Relaxed surfaces of Ba32Ga12O (P1)

Miller indices refer to the conventional cell with roughly a = 15.0 Å, b = 11.6 Å, c = 11.6 Å, alpha = 75.4°, beta = 73.0°, gamma = 78.8°. A slab's termination, or an adsorbate's site, needn't be the most stable one. Unless it was free, the lattice is the bulk crystal's, which may come from another functional.

A (001) slab with N added as an adsorbate (Ba32Ga12NO), relaxed in RPBE with the first 29 atoms held:
46
Lattice="12.1238 0 0 3.0179 15.351 0 0 0 25.5831" pbc="T T F"
Ba 9.244 7.095 6.727
Ba 2.675 7.265 6.722
Ba 3.374 14.816 6.894
Ba 8.76 15.109 7.131
Ba 11.962 3.778 7.19
Ba 5.92 4.096 7.195
Ba 5.98 10.381 7.893
Ba 12.011 10.597 7.964
Ga 8.814 2.301 8.138
Ga 2.878 1.824 8.44
Ga 12.046 6.968 8.915
Ga 3.001 12.06 8.891
Ga 8.969 12.141 8.994
Ga 5.847 6.998 9.092
Ba 5.985 13.943 9.719
Ba 12.137 14.464 9.657
Ba 2.914 4.829 10.249
Ba 8.951 4.877 10.242
Ba 2.917 8.916 10.407
Ba 8.982 8.937 10.428
Ba 11.954 1.973 10.94
Ba 5.873 2.128 10.883
O 13.629 15.346 11.552
Ba 8.93 13.171 12.201
Ba 2.824 13.354 12.173
Ba 5.949 6.391 12.694
Ba 12.022 6.375 12.667
Ba 12 10.422 12.853
Ba 5.906 10.495 12.855
Ba 2.935 1.261 13.53
Ba 9.287 0.75 13.643
Ga 6.197 3.258 13.954
Ga 11.955 3.315 14.076
Ga 8.984 8.395 14.064
Ga 2.987 8.544 14.168
Ga 6.054 13.31 14.637
Ga 12.005 12.827 14.907
Ba 9.042 4.92 15.138
Ba 3.016 4.487 15.478
Ba 8.918 11.512 15.884
N 3.033 2.007 16.023
Ba 3.038 11.777 15.963
Ba 5.792 8.223 16.329
Ba 12.257 8.444 16.291
Ba 5.182 0.982 16.472
Ba 0.904 1.115 16.676

A (001) slab with N added as an adsorbate (Ba32Ga12NO), relaxed in RPBE with the first 29 atoms held:
46
Lattice="12.1238 0 0 3.0179 15.351 0 0 0 25.5831" pbc="T T F"
Ba 5.835 8.086 6.715
Ba 0.457 0.471 6.831
Ba 12.071 8.196 6.759
Ba 5.758 0.235 7.12
Ba 8.919 11.279 7.19
Ba 2.831 11.49 7.155
Ba 2.95 4.823 7.88
Ba 9.002 4.785 7.944
Ga 11.837 12.977 8.131
Ga 5.923 13.468 8.398
Ga 12.109 3.219 8.863
Ga 2.938 8.37 8.889
Ga 5.959 3.173 8.992
Ga 8.95 8.266 9.002
Ba 9.223 0.799 9.581
Ba 2.966 1.32 9.721
Ba 12 10.422 10.23
Ba 5.906 10.495 10.228
Ba 5.949 6.391 10.389
Ba 12.022 6.375 10.416
Ba 8.93 13.171 10.882
Ba 2.824 13.354 10.91
O 13.629 15.346 11.531
Ba 11.954 1.973 12.143
Ba 5.873 2.128 12.201
Ba 2.917 8.916 12.676
Ba 8.982 8.937 12.655
Ba 2.914 4.829 12.834
Ba 8.951 4.877 12.841
Ba 5.955 13.978 13.514
Ba 12.316 14.648 13.656
Ga 9.219 12.065 13.938
Ga 5.914 6.787 14.072
Ga 2.863 11.981 14.057
Ga 12.12 6.898 14.163
Ga 3.028 1.954 14.534
Ga 9.033 2.595 15.029
Ba 12.032 10.469 15.116
Ba 6.113 10.762 15.487
Ba 12.235 3.59 15.925
Ba 5.831 3.703 15.922
N 6.066 13.241 16.015
Ba 9.149 6.704 16.279
Ba 2.899 7.191 16.302
Ba 8.202 14.3 16.452
Ba 3.936 14.124 16.681

A (001) slab with N added as an adsorbate (Ba32Ga12NO, net moment 0.1 μB), relaxed in RPBE with the first 29 atoms held:
46
Lattice="12.1238 0 0 3.0179 15.351 0 0 0 25.5831" pbc="T T F"
Ba 5.835 8.086 6.715
Ba 0.457 0.471 6.831
Ba 12.071 8.196 6.759
Ba 5.758 0.235 7.12
Ba 8.919 11.279 7.19
Ba 2.831 11.49 7.155
Ba 2.95 4.823 7.88
Ba 9.002 4.785 7.944
Ga 11.837 12.977 8.131
Ga 5.923 13.468 8.398
Ga 12.109 3.219 8.863
Ga 2.938 8.37 8.889
Ga 5.959 3.173 8.992
Ga 8.95 8.266 9.002
Ba 9.223 0.799 9.581
Ba 2.966 1.32 9.721
Ba 12 10.422 10.23
Ba 5.906 10.495 10.228
Ba 5.949 6.391 10.389
Ba 12.022 6.375 10.416
Ba 8.93 13.171 10.882
Ba 2.824 13.354 10.91
O 13.629 15.346 11.531
Ba 11.954 1.973 12.143
Ba 5.873 2.128 12.201
Ba 2.917 8.916 12.676
Ba 8.982 8.937 12.655
Ba 2.914 4.829 12.834
Ba 8.951 4.877 12.841
Ba 12.137 14.545 13.485
Ga 5.931 6.853 13.972
Ga 8.77 12.058 14.012
Ba 5.947 14.117 13.959
Ga 12.014 6.715 14.086
Ga 3.144 11.953 14.098
Ga 3.014 2.095 14.483
Ga 8.945 2.432 15.064
Ba 5.977 10.166 15.216
Ba 11.928 11.032 15.318
Ba 5.827 3.853 15.88
Ba 12.171 3.452 15.959
N 12.015 13.448 16.016
Ba 9.332 6.715 16.307
Ba 2.477 7.183 16.326
Ba 9.899 14.462 16.521
Ba 14.154 14.161 16.738

A (001) slab (Ba32Ga12O, net moment 0.4 μB), relaxed in RPBE with the first 29 atoms held:
45
Lattice="12.1238 0 0 3.0179 15.351 0 0 0 25.5831" pbc="T T F"
Ba 5.835 8.086 6.715
Ba 0.457 0.471 6.831
Ba 12.071 8.196 6.759
Ba 5.758 0.235 7.12
Ba 8.919 11.279 7.19
Ba 2.831 11.49 7.155
Ba 2.95 4.823 7.88
Ba 9.002 4.785 7.944
Ga 11.837 12.977 8.131
Ga 5.923 13.468 8.398
Ga 12.109 3.219 8.863
Ga 2.938 8.37 8.889
Ga 5.959 3.173 8.992
Ga 8.95 8.266 9.002
Ba 9.223 0.799 9.581
Ba 2.966 1.32 9.721
Ba 12 10.422 10.23
Ba 5.906 10.495 10.228
Ba 5.949 6.391 10.389
Ba 12.022 6.375 10.416
Ba 8.93 13.171 10.882
Ba 2.824 13.354 10.91
O 13.629 15.346 11.531
Ba 11.954 1.973 12.143
Ba 5.873 2.128 12.201
Ba 2.917 8.916 12.676
Ba 8.982 8.937 12.655
Ba 2.914 4.829 12.834
Ba 8.951 4.877 12.841
Ba 5.985 13.947 13.344
Ba 12.243 14.578 13.502
Ga 5.836 7.006 13.981
Ga 8.975 12.148 14.087
Ga 12.057 6.977 14.16
Ga 3.02 12.079 14.202
Ga 2.898 1.824 14.638
Ga 8.813 2.374 14.996
Ba 12.01 10.623 15.107
Ba 5.999 10.386 15.19
Ba 11.983 3.764 15.898
Ba 5.901 4.109 15.892
Ba 8.749 15.109 15.949
Ba 3.504 14.792 16.248
Ba 9.263 7.067 16.348
Ba 2.668 7.282 16.359

A (001) slab (Ba32Ga12O, net moment 0.4 μB), relaxed in RPBE with the first 29 atoms held:
45
Lattice="12.1238 0 0 3.0179 15.351 0 0 0 25.5831" pbc="T T F"
Ba 9.244 7.095 6.727
Ba 2.675 7.265 6.722
Ba 3.374 14.816 6.894
Ba 8.76 15.109 7.131
Ba 11.962 3.778 7.19
Ba 5.92 4.096 7.195
Ba 5.98 10.381 7.893
Ba 12.011 10.597 7.964
Ga 8.814 2.301 8.138
Ga 2.878 1.824 8.44
Ga 12.046 6.968 8.915
Ga 3.001 12.06 8.891
Ga 8.969 12.141 8.994
Ga 5.847 6.998 9.092
Ba 5.985 13.943 9.719
Ba 12.137 14.464 9.657
Ba 2.914 4.829 10.249
Ba 8.951 4.877 10.242
Ba 2.917 8.916 10.407
Ba 8.982 8.937 10.428
Ba 11.954 1.973 10.94
Ba 5.873 2.128 10.883
O 13.629 15.346 11.552
Ba 8.93 13.171 12.201
Ba 2.824 13.354 12.173
Ba 5.949 6.391 12.694
Ba 12.022 6.375 12.667
Ba 12 10.422 12.853
Ba 5.906 10.495 12.855
Ba 2.966 1.316 13.362
Ba 9.223 0.8 13.501
Ga 5.961 3.173 14.088
Ga 8.957 8.265 14.088
Ga 12.112 3.215 14.218
Ga 2.94 8.365 14.193
Ga 5.916 13.463 14.687
Ga 11.836 12.979 14.949
Ba 9.002 4.778 15.134
Ba 2.95 4.821 15.204
Ba 8.918 11.286 15.892
Ba 2.826 11.483 15.928
Ba 5.76 0.24 15.963
Ba 0.46 0.466 16.253
Ba 12.048 8.191 16.326
Ba 5.854 8.084 16.37
